Relaxed surfaces of Hf3Zr3N (Fd-3m)

Miller indices refer to the conventional cell with roughly a = 13.1 Å. A slab's termination, or an adsorbate's site, needn't be the most stable one. Unless it was free, the lattice is the bulk crystal's, which may come from another functional.

A (110) slab (36 Hf, 12 N and 36 Zr atoms, net moment 13.5 μB), relaxed in r2SCAN with the first 28 atoms held:
84
Lattice="9.1294 0 0 0 12.911 0 0 0 27.0935" pbc="T T F"
Zr 0 0 12.065
Zr 4.565 0 12.065
Hf 6.847 2.562 12.065
Zr 0.682 2.746 12.065
Zr 3.883 2.746 12.065
Hf 2.282 5.79 12.065
N 0 6.455 12.065
N 4.565 6.455 12.065
Hf 6.847 7.121 12.065
Zr 5.246 10.165 12.065
Zr 8.448 10.165 12.065
Hf 2.282 10.349 12.065
Zr 2.282 0.482 13.665
Hf 5.235 4.842 13.677
Hf 8.459 4.842 13.677
Hf 0.671 8.069 13.677
Hf 3.894 8.069 13.677
Zr 6.847 12.429 13.665
Zr 2.282 3.228 14.347
N 6.847 3.228 14.347
N 2.282 9.683 14.347
Zr 6.847 9.683 14.347
Hf 5.235 1.614 15.018
Hf 8.459 1.614 15.018
Zr 2.282 5.973 15.029
Zr 6.847 6.938 15.029
Hf 0.671 11.297 15.018
Hf 3.894 11.297 15.018
Zr 0.723 3.624 7.166
Zr 3.842 3.624 7.166
Zr 5.288 9.287 7.166
Zr 8.406 9.287 7.166
Zr 0 6.455 7.467
Zr 4.565 6.455 7.467
Hf 2.282 0.562 7.641
Hf 6.847 12.349 7.641
Hf 6.847 4.067 7.923
Hf 2.282 8.844 7.923
N 0 0 7.973
N 4.565 0 7.973
Zr 2.282 5.791 9.028
Zr 6.847 7.12 9.028
Hf 5.16 1.69 9.169
Hf 8.534 1.69 9.169
Hf 0.595 11.221 9.169
Hf 3.969 11.221 9.169
Zr 2.282 2.98 9.453
Zr 6.847 9.931 9.453
N 6.847 3.326 9.871
N 2.282 9.585 9.871
Zr 2.282 0.487 10.544
Hf 5.205 4.942 10.457
Hf 8.489 4.942 10.457
Hf 0.64 7.969 10.457
Hf 3.924 7.969 10.457
Zr 6.847 12.424 10.544
Hf 6.847 3.91 16.485
Hf 2.282 9.001 16.485
N 0 0 16.583
N 4.565 0 16.583
Hf 2.282 0.718 16.717
Hf 6.847 12.193 16.717
Zr 0.803 3.724 16.794
Zr 3.762 3.724 16.794
Zr 5.368 9.187 16.794
Zr 8.326 9.187 16.794
Zr 0 6.455 16.889
Zr 4.565 6.455 16.889
Hf 5.234 1.529 18.104
Hf 8.46 1.529 18.104
Hf 0.669 11.382 18.104
Hf 3.896 11.382 18.104
N 6.847 3.049 18.738
N 2.282 9.862 18.738
Zr 2.282 5.833 18.865
Zr 6.847 7.078 18.865
Zr 2.282 2.845 19.237
Hf 5.27 4.44 19.186
Hf 8.424 4.44 19.186
Hf 0.706 8.471 19.186
Hf 3.859 8.471 19.186
Zr 6.847 10.066 19.237
Zr 2.282 0.355 19.828
Zr 6.847 12.556 19.828
